Relaxed crystal structures

Sb2S3 (P21/c), relaxed in HSE06+D3:
{"group": "P2_1/c", "cell": {"a": 4.081, "b": 9.474, "c": 12.989, "beta": 107.83}, "sites": [["Sb", "4e", 0.1241, 0.3291, 0.239], ["Sb", "4e", 0.3992, 0.1776, 0.0095], ["S", "4e", 0.0962, 0.704, 0.1243], ["S", "4e", 0.1447, 0.0982, 0.1514], ["S", "4e", 0.413, 0.6012, 0.8984]]}

P2Se3 (P21/c), relaxed in HSE06+D3:
{"group": "P2_1/c", "cell": {"a": 4.196, "b": 9.606, "c": 12.104, "beta": 109.69}, "sites": [["P", "4e", 0.1416, 0.2978, 0.2324], ["P", "4e", 0.4082, 0.1765, 0.0097], ["Se", "4e", 0.0303, 0.7035, 0.1238], ["Se", "4e", 0.2173, 0.0918, 0.1517], ["Se", "4e", 0.3381, 0.6235, 0.9053]]}

P2S3 (P21/c), relaxed in HSE06+D3:
{"group": "P2_1/c", "cell": {"a": 4.209, "b": 9.33, "c": 11.465, "beta": 110.94}, "sites": [["P", "4e", 0.1132, 0.3011, 0.2306], ["P", "4e", 0.3924, 0.1821, 0.0128], ["S", "4e", 0.0188, 0.7072, 0.1238], ["S", "4e", 0.2018, 0.1067, 0.1496], ["S", "4e", 0.3502, 0.6283, 0.9025]]}

P2Te3 (P21/c), relaxed in HSE06+D3:
{"group": "P2_1/c", "cell": {"a": 4.213, "b": 10.074, "c": 13.088, "beta": 108.2}, "sites": [["P", "4e", 0.1835, 0.2939, 0.2326], ["P", "4e", 0.4329, 0.1673, 0.0076], ["Te", "4e", 0.0348, 0.7004, 0.1239], ["Te", "4e", 0.227, 0.0741, 0.1518], ["Te", "4e", 0.3243, 0.6196, 0.907]]}
